Relaxed structures: P-3m1 PtSe2(0001) on Pm-3n Nb3Pt(111)

4 cells of PtSe2(0001) on 1 of Nb3Pt(111), with [2-1-10] along [10-1]; the film is strained by −2.2% and −2.2% in the plane and +3.7% along its normal. The learned potential PET-MAD placed the film on the substrate, for up to three pairs of terminations. DFT then relaxed up to 6 Å on each side of the interface, with the rest of the substrate held and the rest of the film rigid, and the same atoms of each slab alone.

The interface (24 Nb, 20 Pt and 24 Se atoms), relaxed in r2SCAN+rVV10:
68
Lattice="7.2961 0 0 -3.648 6.3186 0 0 0 40.32" pbc="T T F"
Pt -0.008 4.213 6.993
Nb 1.774 0.172 7.472
Nb 6.261 1.465 7.469
Nb 2.901 4.696 7.47
Pt 3.646 2.106 8.195
Nb 0.853 2.54 8.847
Nb -1.884 4.309 8.849
Nb 1.023 5.793 8.844
Pt 0.001 0.004 9.729
Nb 2.767 0.495 10.324
Nb 5.478 2.151 10.324
Nb 2.691 3.678 10.326
Pt -0.001 4.212 11.062
Nb 5.452 0.004 11.831
Nb 0.923 1.592 11.831
Nb 4.564 4.722 11.834
Pt 3.648 2.106 12.539
Nb -0.911 2.621 13.321
Nb 1.841 4.219 13.329
Nb -0.924 5.801 13.323
Pt 0.005 0.001 13.992
Nb 4.577 0.467 14.784
Nb 1.775 2.121 14.79
Nb 4.614 3.729 14.793
Pt 0.002 4.211 15.639
Nb -0.837 1.524 16.269
Nb 2.766 4.828 16.287
Nb -1.91 6.298 16.295
Pt 3.646 2.114 16.682
Nb 1.033 2.598 17.938
Nb 0.88 5.882 17.92
Nb -1.915 4.144 17.964
Se 5.814 1.645 18.809
Se 2.175 0.441 18.866
Se 2.935 4.258 18.855
Se 0.017 4.192 19.744
Pt 0.198 1.969 20.768
Pt -1.99 5.051 20.818
Pt 1.726 5.394 20.965
Pt 3.801 1.282 21.801
Se 5.402 2.984 22.14
Se 3.646 6.258 22.091
Se 2.01 2.757 22.217
Se 0.022 5.504 22.792
Se 1.893 0.131 25.255
Se 5.541 0.131 25.255
Se 0.069 3.29 25.255
Se 3.717 3.29 25.255
Pt 0.068 1.183 26.609
Pt 3.716 1.183 26.609
Pt -1.756 4.343 26.609
Pt 1.892 4.343 26.609
Se 1.892 2.237 27.963
Se 5.54 2.237 27.963
Se 0.068 5.396 27.963
Se 3.716 5.396 27.963
Se 1.897 0.131 30.735
Se 5.545 0.131 30.735
Se 0.073 3.29 30.735
Se 3.721 3.29 30.735
Pt 0.075 1.183 32.07
Pt 3.723 1.183 32.07
Pt -1.749 4.343 32.07
Pt 1.899 4.343 32.07
Se 1.899 2.237 33.427
Se 5.547 2.237 33.427
Se 0.075 5.396 33.427
Se 3.723 5.396 33.427

The strained slab of P-3m1 PtSe2(0001) alone (12 Pt and 24 Se atoms), relaxed in r2SCAN+rVV10:
36
Lattice="7.2961 0 0 -3.648 6.3186 0 0 0 26.88" pbc="T T F"
Se 1.917 0.064 6.621
Se 5.565 0.064 6.621
Se 0.094 3.223 6.621
Se 3.741 3.223 6.621
Pt 0.093 1.117 7.979
Pt 3.741 1.117 7.979
Pt -1.731 4.276 7.98
Pt 1.917 4.276 7.98
Se 1.917 2.169 9.316
Se 5.564 2.169 9.316
Se 0.092 5.329 9.316
Se 3.741 5.329 9.316
Se 1.916 0.07 12.087
Se 5.564 0.07 12.087
Se 0.092 3.229 12.087
Se 3.74 3.229 12.087
Pt 0.091 1.122 13.441
Pt 3.739 1.122 13.441
Pt -1.733 4.282 13.441
Pt 1.915 4.282 13.441
Se 1.915 2.176 14.795
Se 5.563 2.176 14.795
Se 0.091 5.335 14.795
Se 3.739 5.335 14.795
Se 1.92 0.07 17.567
Se 5.568 0.07 17.567
Se 0.096 3.229 17.567
Se 3.744 3.229 17.567
Pt 0.098 1.122 18.902
Pt 3.746 1.122 18.902
Pt -1.726 4.281 18.902
Pt 1.922 4.281 18.902
Se 1.922 2.176 20.259
Se 5.57 2.176 20.259
Se 0.098 5.335 20.259
Se 3.746 5.335 20.259

The interface (24 Nb, 20 Pt and 24 Se atoms), relaxed in r2SCAN+rVV10:
68
Lattice="7.2961 0 0 -3.648 6.3186 0 0 0 40.32" pbc="T T F"
Nb 1.712 0.264 7.358
Nb 6.216 1.357 7.36
Nb 3.013 4.706 7.356
Pt 3.644 2.106 7.965
Nb 0.807 2.616 8.599
Nb -1.799 4.307 8.601
Nb 0.985 5.72 8.593
Pt 0.003 0.003 9.597
Nb 2.764 0.491 10.103
Nb 5.481 2.147 10.104
Nb 2.691 3.681 10.105
Pt -0.002 4.213 10.888
Nb 5.438 0.004 11.629
Nb 0.93 1.607 11.627
Nb 4.572 4.71 11.633
Pt 3.648 2.106 12.342
Nb -0.914 2.627 13.097
Nb 1.854 4.211 13.102
Nb -0.917 5.812 13.125
Pt 7.283 0.015 13.833
Nb 4.594 0.547 14.6
Nb 1.793 2.086 14.605
Nb 4.543 3.735 14.577
Pt 0.043 4.23 15.286
Nb -0.849 1.667 16.072
Nb 2.656 4.764 16.089
Nb -1.82 6.237 16.065
Pt 3.645 2.071 16.629
Nb -1.744 3.998 17.478
Nb 0.755 5.928 17.538
Nb 1.1 2.665 17.645
Pt -0.009 0.058 18.052
Se 3.212 3.903 18.736
Se -0.133 4.303 19.503
Se 1.682 1.059 19.724
Se 5.34 1.08 19.666
Pt 5.361 3.234 21.012
Pt 3.549 0.042 21.101
Pt 7.16 0.11 21.143
Pt 1.691 3.189 21.083
Se 3.563 2.22 22.332
Se -1.989 5.283 22.34
Se 1.738 5.3 22.359
Se -0.113 2.271 22.513
Se 1.711 1.152 25.012
Se 5.359 1.152 25.012
Se -0.113 4.311 25.012
Se 3.535 4.311 25.012
Pt 3.536 0.098 26.366
Pt 7.184 0.098 26.366
Pt 1.712 3.257 26.366
Pt 5.36 3.257 26.366
Se -0.113 2.204 27.72
Se 3.535 2.204 27.72
Se -1.937 5.364 27.72
Se 1.711 5.364 27.72
Se 1.713 1.155 30.492
Se 5.361 1.155 30.492
Se -0.111 4.315 30.492
Se 3.537 4.315 30.492
Pt 3.539 0.103 31.827
Pt 7.187 0.103 31.827
Pt 1.715 3.263 31.827
Pt 5.363 3.263 31.827
Se -0.109 2.21 33.184
Se 3.539 2.21 33.184
Se -1.933 5.369 33.184
Se 1.715 5.369 33.184
